Relaxed structures from a DFT study of these cases:
- an O vacancy with added H near the interface of amorphous HfO2 on amorphous In3GaZn2O8
- an O vacancy near the interface of amorphous HfO2 on amorphous In3GaZn2O8

They can include metastable forms and reference structures, such as a clean host or a free molecule. Learned potentials proposed many of the starting structures, and made any amorphous part.

A periodic cell (Ga10HHf40In30O159Zn20, charge +3), relaxed in r2SCAN:
260
Lattice="11 0 0 0 11 0 0 0 26.6804" pbc="T T T"
O 4.374 5.704 0.34
In 1.746 9.236 0.305
O 5.11 10.953 0.508
O 3.496 8.228 0.735
Ga 0.842 4.061 0.751
O 10.513 5.364 0.899
In 9.625 1.809 0.956
Zn 5.084 1.828 1.076
O 0.423 7.751 1.13
O 7.005 5.258 1.424
Zn 6.915 7.355 1.443
O 7.449 9.633 1.491
O 8.865 7.31 1.569
In 9.641 9.358 1.809
O 0.573 2.593 1.905
O 0.725 10.17 1.942
O 1.945 5.01 2.011
In 4.868 9.471 1.979
In 1.86 0.932 2.065
In 3.673 6.46 2.121
Zn 7.246 0.367 2.335
In 8.887 5.239 2.325
O 3.57 2.136 2.394
Ga 0.752 6.433 2.418
O 9.261 0.377 2.478
O 6.408 2.218 2.523
Zn 5.932 4.076 2.468
O 9.136 3.173 2.742
O 5.399 7.571 2.771
O 3.148 10.381 2.962
Zn 3.032 3.753 3.319
O 2.141 7.295 3.315
O 4.6 4.978 3.484
O 5.804 10.653 3.56
O 10.527 5.865 3.665
Zn 4.306 0.862 3.783
In 1.587 9.203 3.765
Zn 7.768 2.401 3.944
O 10.299 9.048 3.906
In 10.981 3.402 3.95
O 0.714 1.271 4.215
O 7.903 5.603 4.219
In 9.988 0.098 4.509
In 5.783 6.544 4.659
In 9.261 7.34 4.68
O 1.858 3.824 4.848
O 8.037 0.646 4.917
O 7.298 8.046 4.913
In 6.66 9.897 5.336
O 3.54 1.371 5.423
O 7.055 3.062 5.636
O 9.793 3.645 5.627
O 3.881 6.861 5.749
Ga 8.084 4.624 5.827
O 1.901 9.155 5.828
In 1.573 1.368 6.167
In 2.618 5.229 6.204
O 6.313 5.445 6.34
O 4.767 9.689 6.379
O 10.756 0.071 6.496
O 9.903 7.959 6.554
Ga 3.422 8.409 6.607
Ga 4.262 0.419 6.826
Zn 5.485 3.555 6.81
In 7.64 1.411 6.9
Zn 0.332 9.185 6.955
O 7.503 10.345 7.201
O 5.583 1.545 7.39
O 8.803 5.334 7.421
O 1.007 5.56 7.432
O 3.796 4.142 7.477
In 10.559 4.011 7.636
O 2.733 0.408 7.829
O 0.854 2.329 7.912
Ga 9.122 7.084 7.92
O 9.085 2.301 8.04
Zn 6.453 6.023 8.131
O 2.985 8.088 8.43
In 10.344 0.57 8.515
O 7.525 7.574 8.744
O 6.355 4.033 8.754
O 0.541 9.736 8.868
Zn 1.38 6.667 8.971
In 7.03 9.688 9.079
Zn 2.151 2.061 9.323
O 10.37 7.005 9.284
Zn 5.42 1.313 9.376
In 2.659 9.972 9.406
In 4.361 4.452 9.494
O 4.933 10.388 9.604
O 7.285 1.149 9.713
In 8.034 3.282 9.669
O 5.319 6.406 9.735
O 9.079 9.995 9.708
O 10.013 4.24 9.791
O 4.019 2.459 9.901
O 2.683 5.609 10.171
Ga 10.518 8.761 10.241
O 10.403 1.215 10.465
In 3.703 7.387 10.588
O 2.313 0.531 10.707
O 1.303 7.849 10.731
Ga 9.733 5.891 10.778
In 6.95 7.095 11.024
O 7.912 5.251 11.096
In 8.546 0.487 11.23
O 1.658 3.018 11.155
O 6.636 9.146 11.173
O 9.117 7.628 11.336
In 10.612 3.033 11.55
O 3.48 9.165 11.591
Ga 5.107 10.151 11.565
Zn 0.741 0.354 11.741
O 8.489 2.654 11.763
In 3.564 1.949 11.922
In 2.071 4.835 12.048
O 10.811 9.662 12.017
O 5.458 0.926 12.244
O 4.076 4.065 12.162
O 10.778 5.203 12.212
O 5.185 6.837 12.449
Zn 7.671 4.076 12.625
In 1.389 8.376 12.749
O 10.858 1.481 13.065
In 9.116 8.745 13.104
O 8.177 10.719 13.113
Ga 4.918 5.214 13.275
O 2.211 6.477 13.44
O 2.641 1.004 13.561
O 5.181 9.899 13.656
O 1.254 3.92 13.94
O 6.463 4.413 13.93
O 10.698 7.597 13.918
O 7.594 7.66 13.947
Zn 5.744 8.07 13.899
Hf 6.332 0.476 14.202
Hf 0.157 5.691 14.275
Zn 3.371 10.369 14.319
Zn 9.707 0.668 14.496
Hf 1.189 2.021 14.607
O 2.224 8.795 14.687
O 4.202 5.311 15.007
O 5.211 1.998 15.109
O 9.418 5.253 15.186
O 8.024 0.638 15.398
O 10.336 2.446 15.425
Hf 3.067 7.007 15.383
O 0.414 10.981 15.356
Zn 7.936 6.594 15.456
O 4.836 7.999 15.653
Hf 5.704 3.963 15.851
O 1.313 6.042 15.982
O 2.397 2.341 16.218
O 5.822 10.793 16.15
O 3.083 10.723 16.276
O 7.422 2.955 16.505
Hf 9.328 3.674 16.508
O 6.632 5.591 16.521
Hf 1.315 9.808 16.621
Hf 4.287 1.216 16.845
O 7.609 7.991 16.986
Hf 5.762 8.998 17.156
Hf 7.739 0.96 17.331
O 2.554 7.877 17.348
O 4.487 3.47 17.375
O 10.751 8.229 17.356
O 0.128 4.1 17.577
O 9.443 10.742 17.67
Hf 2.064 3.33 17.897
Hf 0.931 6.64 17.904
O 8.767 5.078 18.013
O 9.242 2.192 18.205
O 5.897 1.316 18.285
Hf 8.998 8.835 18.313
H 9.419 5.682 18.416
Hf 6.893 6.187 18.418
O 1.25 10.704 18.444
O 5.295 7.474 18.477
O 4.482 9.958 18.52
O 7.193 10.067 18.495
O 3.336 1.852 18.67
O 2.226 5.168 18.803
O 0.9 2.174 19.134
Hf 10.488 0.559 19.235
O 6.023 4.777 19.339
Hf 5.206 2.992 19.479
Hf 10.2 3.662 19.508
O 10.702 5.89 19.506
O 8.337 7.236 19.496
Hf 3.635 8.236 19.473
O 1.517 7.707 19.731
O 10.038 9.49 19.953
Hf 2.488 0.698 20.128
Hf 5.907 10.746 20.05
O 6.819 2.394 20.484
O 8.697 4.501 20.585
O 4.501 1.062 20.734
O 9.839 1.961 20.696
O 3.636 6.615 20.719
Hf 1.568 5.766 20.754
O 2.689 9.73 20.751
O 5.069 9.078 20.916
O 0.611 0.182 21.016
O 4.263 3.706 21.147
O 0.5 3.998 21.087
Hf 9.291 6.333 21.174
Hf 0.676 9.089 21.239
O 7.349 10.634 21.377
O 2.278 1.923 21.751
O 0.12 6.967 21.871
Hf 7.542 3.456 21.961
O 8.047 7.598 22.104
Hf 0.29 2.091 22.169
Hf 4.438 5.494 22.27
O 6.447 5.176 22.361
O 2.285 5.623 22.603
Hf 3.911 9.126 22.647
Hf 4.157 2.152 22.681
Hf 8.205 9.517 22.69
O 1.97 8.552 22.827
O 10.231 9.384 22.795
O 8.887 5.308 23.015
O 4.189 0.032 23.122
O 6.223 2.349 23.206
O 8.957 2.582 23.239
O 4.838 7.36 23.283
O 4.07 4.041 23.645
O 0.605 0.652 23.745
O 0.476 3.235 23.838
Hf 7.278 6.563 23.816
Hf 1.379 6.872 23.9
O 8.636 10.904 24.245
O 7.279 8.624 24.277
O 3.232 1.832 24.578
Hf 9.75 4.189 24.551
Hf 7.54 1.679 24.661
Hf 10.511 10.22 24.732
O 6.145 0.177 24.908
O 10.95 5.887 24.906
O 3.776 9.176 24.859
O 5.777 5.769 24.997
O 2.825 6.294 25.091
Hf 4.14 0.105 25.28
Hf 1.197 1.863 25.31
O 0.607 8.484 25.259
O 8.045 3.496 25.438
O 8.447 6.211 25.452
Hf 3.875 4.278 25.623
Hf 4.521 7.359 25.623
Hf 7.281 9.887 26.107
O 10.863 0.524 26.226
O 10.599 3.088 26.191
O 9.292 9.123 26.216
O 5.311 3.101 26.346
O 2.174 3.491 26.294
Zn 6.765 4.635 26.308
Hf 10.041 7.091 26.368
O 2.405 0.287 26.519
O 7.946 0.95 26.619
O 6.07 8.259 26.579

A periodic cell (Ga10HHf40In30O159Zn20, charge +3), relaxed in HSE06:
260
Lattice="11 0 0 0 11 0 0 0 26.6804" pbc="T T T"
O 4.372 5.75 0.338
In 1.74 9.232 0.305
O 5.094 10.977 0.525
O 3.5 8.261 0.729
Ga 0.837 4.06 0.757
O 10.512 5.369 0.902
In 9.641 1.805 0.959
Zn 5.086 1.844 1.101
O 0.427 7.756 1.119
O 7.039 5.279 1.421
Zn 6.918 7.371 1.441
O 7.464 9.652 1.481
O 8.873 7.333 1.558
In 9.641 9.374 1.807
O 0.598 2.576 1.904
O 0.724 10.176 1.937
In 1.885 0.924 2.002
O 1.949 5.037 1.98
In 4.856 9.492 1.981
In 3.679 6.492 2.115
Zn 7.239 0.372 2.345
In 8.905 5.254 2.338
O 3.567 2.132 2.415
Zn 5.948 4.101 2.447
Ga 0.756 6.443 2.41
O 9.262 0.389 2.479
O 6.441 2.244 2.517
O 9.175 3.194 2.756
O 5.395 7.6 2.769
O 3.128 10.384 2.956
Zn 3.034 3.786 3.282
O 2.144 7.324 3.284
O 4.614 5.008 3.455
O 5.785 10.666 3.567
O 10.514 5.93 3.653
Zn 4.259 0.85 3.812
In 1.576 9.21 3.756
Zn 7.788 2.415 3.944
O 10.29 9.072 3.904
In 10.998 3.376 3.974
O 7.913 5.619 4.224
O 0.676 1.29 4.275
In 9.973 0.103 4.512
In 5.777 6.554 4.656
In 9.25 7.365 4.671
O 1.857 3.917 4.788
O 8.03 0.642 4.916
O 7.287 8.06 4.899
In 6.641 9.898 5.332
O 3.49 1.337 5.457
O 7.08 3.07 5.644
O 9.81 3.676 5.633
O 3.865 6.864 5.747
Ga 8.096 4.636 5.825
O 1.886 9.161 5.817
In 1.543 1.263 6.211
In 2.606 5.232 6.203
O 6.32 5.458 6.324
O 4.752 9.69 6.368
O 10.718 0.035 6.515
O 9.899 7.922 6.552
Ga 3.408 8.413 6.602
Ga 4.257 0.411 6.849
Zn 5.501 3.567 6.809
In 7.63 1.408 6.89
Zn 0.317 9.162 6.959
O 7.462 10.354 7.197
O 5.578 1.55 7.378
O 8.796 5.314 7.44
O 3.813 4.175 7.461
O 1.018 5.52 7.46
In 10.56 3.987 7.637
O 2.733 0.369 7.855
O 0.844 2.295 7.912
Ga 9.128 7.057 7.927
O 9.079 2.273 8.032
Zn 6.461 6.01 8.126
O 2.976 8.089 8.426
In 10.321 0.549 8.529
O 7.53 7.569 8.736
O 6.356 4.029 8.765
O 0.527 9.725 8.877
Zn 1.385 6.65 8.987
In 7.032 9.676 9.071
Zn 2.139 2.039 9.339
O 10.37 6.995 9.294
Zn 5.42 1.321 9.371
In 2.648 9.946 9.43
In 4.352 4.449 9.469
O 4.962 10.394 9.587
O 7.285 1.176 9.73
In 8.039 3.271 9.657
O 5.312 6.394 9.727
O 9.064 9.999 9.711
O 10 4.225 9.788
O 4.013 2.47 9.906
O 2.697 5.601 10.198
Ga 10.51 8.755 10.246
O 10.393 1.204 10.469
In 3.714 7.366 10.597
O 2.315 0.515 10.716
O 1.307 7.852 10.739
Ga 9.73 5.88 10.781
In 6.944 7.084 10.995
O 7.913 5.261 11.095
In 8.536 0.499 11.228
O 1.643 3.008 11.157
O 6.629 9.119 11.154
O 9.113 7.623 11.329
In 10.606 3.022 11.543
O 3.507 9.153 11.544
Ga 5.119 10.146 11.54
Zn 0.732 0.348 11.745
O 8.496 2.662 11.756
In 3.564 1.939 11.919
O 10.808 9.647 12.019
In 2.069 4.808 12.058
O 5.447 0.911 12.237
O 4.05 4.039 12.2
O 10.776 5.187 12.207
O 5.194 6.81 12.447
Zn 7.675 4.085 12.616
In 1.353 8.339 12.755
O 10.859 1.485 13.068
In 9.104 8.736 13.087
O 8.172 10.71 13.092
Ga 4.911 5.197 13.282
O 2.198 6.458 13.44
O 2.644 1.009 13.556
O 5.181 9.895 13.652
O 1.246 3.913 13.944
O 6.451 4.384 13.921
O 10.678 7.578 13.905
Zn 5.746 8.063 13.887
O 7.601 7.692 13.982
Hf 6.334 0.463 14.198
Hf 0.16 5.677 14.274
Zn 3.368 10.365 14.311
Zn 9.712 0.674 14.505
Hf 1.191 2.009 14.609
O 2.219 8.787 14.661
O 4.211 5.317 15.014
O 5.22 1.985 15.112
O 9.427 5.241 15.194
O 8.023 0.622 15.389
O 10.341 2.445 15.43
Hf 3.061 7.007 15.378
O 0.428 10.984 15.361
Zn 7.957 6.597 15.464
O 4.829 7.998 15.647
Hf 5.715 3.955 15.847
O 1.309 6.044 15.982
O 2.397 2.337 16.223
O 5.832 10.793 16.159
O 3.092 10.721 16.272
O 7.428 2.938 16.503
Hf 9.332 3.663 16.517
O 6.651 5.575 16.518
Hf 1.331 9.811 16.625
Hf 4.292 1.222 16.846
O 7.605 7.979 17.007
Hf 5.758 8.99 17.154
Hf 7.733 0.948 17.322
O 2.54 7.885 17.327
O 4.5 3.447 17.366
O 10.746 8.23 17.363
O 0.126 4.086 17.584
O 9.43 10.739 17.68
Hf 2.059 3.325 17.897
Hf 0.934 6.649 17.903
O 8.775 5.069 18.024
O 9.245 2.184 18.205
O 5.9 1.308 18.296
Hf 8.995 8.834 18.322
H 9.424 5.671 18.43
Hf 6.899 6.181 18.414
O 1.249 10.708 18.44
O 5.296 7.467 18.474
O 4.487 9.941 18.524
O 7.186 10.059 18.492
O 3.338 1.858 18.674
O 2.22 5.166 18.794
O 0.904 2.17 19.139
Hf 10.49 0.558 19.234
O 6.02 4.771 19.322
Hf 5.211 2.988 19.486
Hf 10.2 3.655 19.513
O 10.708 5.89 19.504
O 8.341 7.228 19.5
Hf 3.65 8.227 19.491
O 1.532 7.701 19.727
O 10.045 9.492 19.952
Hf 5.899 10.736 20.044
Hf 2.488 0.701 20.128
O 6.816 2.407 20.497
O 8.704 4.499 20.592
O 4.5 1.057 20.733
O 9.851 1.957 20.695
Hf 1.572 5.766 20.75
O 3.635 6.598 20.721
O 2.687 9.73 20.75
O 5.057 9.069 20.919
O 0.617 0.184 21.01
O 0.503 3.998 21.083
O 4.281 3.704 21.164
Hf 9.299 6.329 21.171
Hf 0.681 9.09 21.237
O 7.341 10.611 21.365
O 2.284 1.922 21.752
O 0.129 6.971 21.863
Hf 7.534 3.472 21.971
O 8.065 7.596 22.11
Hf 0.299 2.095 22.164
Hf 4.431 5.495 22.289
O 6.444 5.192 22.368
O 2.282 5.626 22.603
Hf 4.163 2.153 22.688
Hf 3.907 9.136 22.655
Hf 8.211 9.516 22.685
O 1.971 8.555 22.824
O 10.237 9.389 22.792
O 8.885 5.305 23.01
O 4.205 0.038 23.13
O 6.227 2.355 23.216
O 8.95 2.592 23.241
O 4.827 7.372 23.282
O 0.604 0.662 23.739
O 4.072 4.04 23.662
O 0.463 3.236 23.84
Hf 7.287 6.567 23.815
Hf 1.381 6.878 23.897
O 8.641 10.9 24.236
O 7.293 8.625 24.272
O 3.229 1.822 24.582
Hf 9.742 4.204 24.559
Hf 7.556 1.681 24.656
Hf 10.52 10.227 24.726
O 6.153 0.189 24.928
O 10.955 5.898 24.907
O 3.777 9.19 24.852
O 5.78 5.792 24.998
O 2.836 6.307 25.083
Hf 4.146 0.111 25.288
Hf 1.194 1.879 25.299
O 0.617 8.496 25.256
O 8.037 3.5 25.429
O 8.465 6.2 25.44
Hf 3.862 4.316 25.634
Hf 4.529 7.383 25.623
Hf 7.304 9.896 26.102
O 10.872 0.536 26.213
O 10.593 3.094 26.2
O 9.309 9.131 26.211
O 2.165 3.503 26.286
Zn 6.766 4.647 26.307
O 5.281 3.159 26.403
Hf 10.042 7.096 26.376
O 2.403 0.281 26.526
O 7.976 0.957 26.604
O 6.078 8.284 26.572

A periodic cell (Ga10HHf40In30O159Zn20, charge +2, net moment 1 μB), relaxed in HSE06:
260
Lattice="11 0 0 0 11 0 0 0 26.6804" pbc="T T T"
O 4.362 5.745 0.321
In 1.739 9.24 0.303
O 5.089 10.97 0.504
Ga 0.826 4.065 0.744
O 3.5 8.26 0.71
O 10.49 5.361 0.869
In 9.628 1.81 0.951
Zn 5.074 1.84 1.093
O 0.436 7.739 1.096
O 7.026 5.278 1.406
Zn 6.912 7.374 1.43
O 8.87 7.332 1.53
O 7.455 9.655 1.464
In 9.634 9.371 1.802
O 0.576 2.583 1.879
O 0.716 10.168 1.922
O 1.94 5.037 1.968
In 4.844 9.496 1.978
In 1.849 0.93 2.057
In 3.679 6.487 2.105
In 8.896 5.257 2.322
Zn 7.241 0.361 2.365
O 3.553 2.133 2.4
Ga 0.759 6.447 2.407
O 9.259 0.386 2.465
O 6.427 2.236 2.508
Zn 5.952 4.099 2.454
O 9.157 3.195 2.734
O 5.393 7.6 2.749
O 3.122 10.384 2.952
Zn 3.03 3.784 3.286
O 2.148 7.327 3.274
O 4.606 5.007 3.444
O 10.513 5.914 3.636
O 5.78 10.657 3.56
Zn 4.27 0.86 3.795
In 1.573 9.209 3.77
Zn 7.784 2.416 3.935
O 10.286 9.061 3.89
In 10.981 3.395 3.962
O 0.688 1.293 4.234
O 7.904 5.616 4.207
In 9.979 0.099 4.504
In 5.771 6.558 4.65
In 9.248 7.362 4.673
O 1.849 3.904 4.793
O 8.03 0.642 4.902
O 7.282 8.056 4.894
In 6.644 9.896 5.335
O 3.5 1.357 5.437
O 7.067 3.072 5.63
O 9.797 3.68 5.627
O 3.87 6.864 5.744
Ga 8.085 4.64 5.817
O 1.893 9.148 5.828
In 1.546 1.314 6.188
In 2.599 5.237 6.198
O 6.315 5.457 6.32
O 4.754 9.698 6.373
O 10.736 0.057 6.502
O 9.895 7.941 6.551
Ga 3.418 8.411 6.606
Ga 4.256 0.425 6.828
Zn 5.492 3.569 6.799
In 7.631 1.414 6.876
Zn 0.319 9.178 6.955
O 7.471 10.36 7.199
O 5.579 1.555 7.378
O 8.789 5.329 7.43
O 3.802 4.169 7.456
O 1.008 5.534 7.451
In 10.549 4 7.631
O 2.736 0.407 7.842
O 0.841 2.317 7.91
Ga 9.121 7.073 7.922
O 9.071 2.283 8.032
Zn 6.465 6.017 8.12
O 2.987 8.099 8.439
In 10.324 0.562 8.518
O 7.524 7.58 8.739
O 6.353 4.039 8.761
O 0.533 9.737 8.878
Zn 1.369 6.647 8.986
In 7.033 9.691 9.074
Zn 2.144 2.06 9.329
O 10.358 7.003 9.294
Zn 5.411 1.322 9.362
In 2.651 9.979 9.402
In 4.351 4.459 9.457
O 4.938 10.395 9.603
O 7.274 1.169 9.734
In 8.031 3.272 9.654
O 5.309 6.404 9.724
O 9.069 10.001 9.716
O 9.994 4.235 9.789
O 4.016 2.481 9.911
O 2.696 5.606 10.191
Ga 10.515 8.761 10.244
O 10.393 1.21 10.464
In 3.699 7.396 10.549
O 2.321 0.526 10.714
O 1.295 7.841 10.737
Ga 9.724 5.889 10.782
In 6.938 7.095 10.989
O 7.908 5.268 11.098
In 8.536 0.499 11.224
O 1.644 3.017 11.159
O 6.625 9.135 11.161
O 9.108 7.629 11.338
In 10.604 3.031 11.532
Ga 5.105 10.148 11.548
O 3.493 9.145 11.587
Zn 0.732 0.355 11.732
O 8.494 2.662 11.756
In 3.564 1.947 11.918
O 10.819 9.653 12.022
In 2.073 4.822 12.051
O 5.445 0.915 12.249
O 4.045 4.043 12.217
O 10.776 5.196 12.21
O 5.217 6.814 12.458
Zn 7.673 4.09 12.611
In 1.381 8.355 12.745
O 10.866 1.495 13.062
In 9.118 8.744 13.09
O 8.182 10.723 13.1
Ga 4.917 5.204 13.282
O 2.204 6.467 13.448
O 2.648 1.016 13.561
O 5.187 9.9 13.666
O 1.254 3.925 13.947
O 6.455 4.38 13.925
O 10.696 7.59 13.906
Zn 5.756 8.067 13.886
O 7.616 7.728 14.013
Hf 6.339 0.469 14.191
Hf 0.166 5.689 14.266
Zn 3.37 10.368 14.306
Zn 9.711 0.679 14.488
Hf 1.193 2.022 14.598
O 2.218 8.794 14.678
O 4.216 5.321 15.019
O 5.224 1.991 15.117
O 9.434 5.249 15.192
O 8.026 0.644 15.388
O 10.342 2.45 15.424
Hf 3.066 7.008 15.378
O 0.425 10.99 15.358
Zn 7.967 6.6 15.466
O 4.831 8.001 15.649
Hf 5.716 3.962 15.846
O 1.314 6.048 15.984
O 2.398 2.339 16.219
O 5.842 10.801 16.162
O 3.096 10.726 16.271
O 7.429 2.95 16.511
Hf 9.335 3.669 16.51
O 6.652 5.583 16.514
Hf 1.332 9.816 16.61
Hf 4.294 1.226 16.841
O 7.606 7.983 17.011
Hf 5.761 8.996 17.148
Hf 7.733 0.954 17.318
O 2.549 7.884 17.336
O 4.495 3.455 17.365
O 10.748 8.235 17.358
O 0.129 4.088 17.579
O 9.431 10.743 17.673
Hf 2.064 3.329 17.89
Hf 0.935 6.654 17.899
O 8.778 5.08 18.012
O 9.25 2.188 18.199
O 5.9 1.314 18.293
Hf 8.997 8.84 18.317
H 9.428 5.675 18.423
Hf 6.903 6.188 18.408
O 1.251 10.71 18.433
O 5.301 7.474 18.472
O 4.489 9.946 18.517
O 7.189 10.065 18.491
O 3.34 1.861 18.669
O 2.221 5.17 18.789
O 0.908 2.173 19.131
Hf 10.494 0.562 19.225
O 6.019 4.779 19.313
Hf 5.212 2.995 19.48
Hf 10.205 3.656 19.505
O 10.709 5.892 19.497
O 8.346 7.233 19.495
Hf 3.647 8.231 19.478
O 1.528 7.705 19.724
O 10.044 9.498 19.947
Hf 5.899 10.74 20.037
Hf 2.488 0.705 20.12
O 6.82 2.417 20.487
O 8.704 4.499 20.575
O 4.502 1.062 20.725
O 9.855 1.959 20.686
Hf 1.572 5.769 20.742
O 3.635 6.604 20.709
O 2.689 9.734 20.738
O 5.06 9.074 20.91
O 0.619 0.186 21.002
O 0.504 4.003 21.075
O 4.275 3.71 21.151
Hf 9.301 6.327 21.165
Hf 0.682 9.094 21.229
O 7.343 10.618 21.356
O 2.283 1.926 21.743
O 0.129 6.972 21.856
Hf 7.538 3.48 21.965
O 8.068 7.595 22.098
Hf 0.298 2.097 22.163
Hf 4.43 5.501 22.279
O 6.442 5.196 22.353
O 2.283 5.631 22.592
Hf 3.909 9.138 22.646
Hf 4.162 2.157 22.679
Hf 8.215 9.517 22.671
O 1.973 8.557 22.811
O 10.24 9.388 22.78
O 8.879 5.298 22.992
O 4.196 0.043 23.116
O 6.226 2.359 23.198
O 8.954 2.591 23.228
O 4.831 7.372 23.265
O 4.071 4.044 23.647
O 0.602 0.663 23.73
O 0.465 3.239 23.828
Hf 7.282 6.571 23.805
Hf 1.378 6.884 23.888
O 8.642 10.903 24.214
O 7.29 8.63 24.251
Hf 7.555 1.678 24.641
O 3.231 1.832 24.57
Hf 9.742 4.203 24.551
Hf 10.516 10.226 24.721
O 3.784 9.189 24.834
O 6.149 0.19 24.907
O 10.952 5.899 24.887
O 5.777 5.79 24.984
O 2.834 6.308 25.064
O 0.617 8.498 25.242
Hf 4.139 0.113 25.278
Hf 1.192 1.871 25.301
O 8.025 3.505 25.405
O 8.464 6.202 25.416
Hf 3.855 4.311 25.621
Hf 4.525 7.382 25.616
Hf 7.297 9.899 26.091
O 10.862 0.532 26.201
O 10.583 3.086 26.176
O 9.301 9.131 26.19
O 2.152 3.512 26.268
Zn 6.754 4.638 26.298
O 5.272 3.148 26.382
Hf 10.039 7.097 26.363
O 2.394 0.282 26.496
O 6.086 8.274 26.544
O 7.973 0.959 26.578
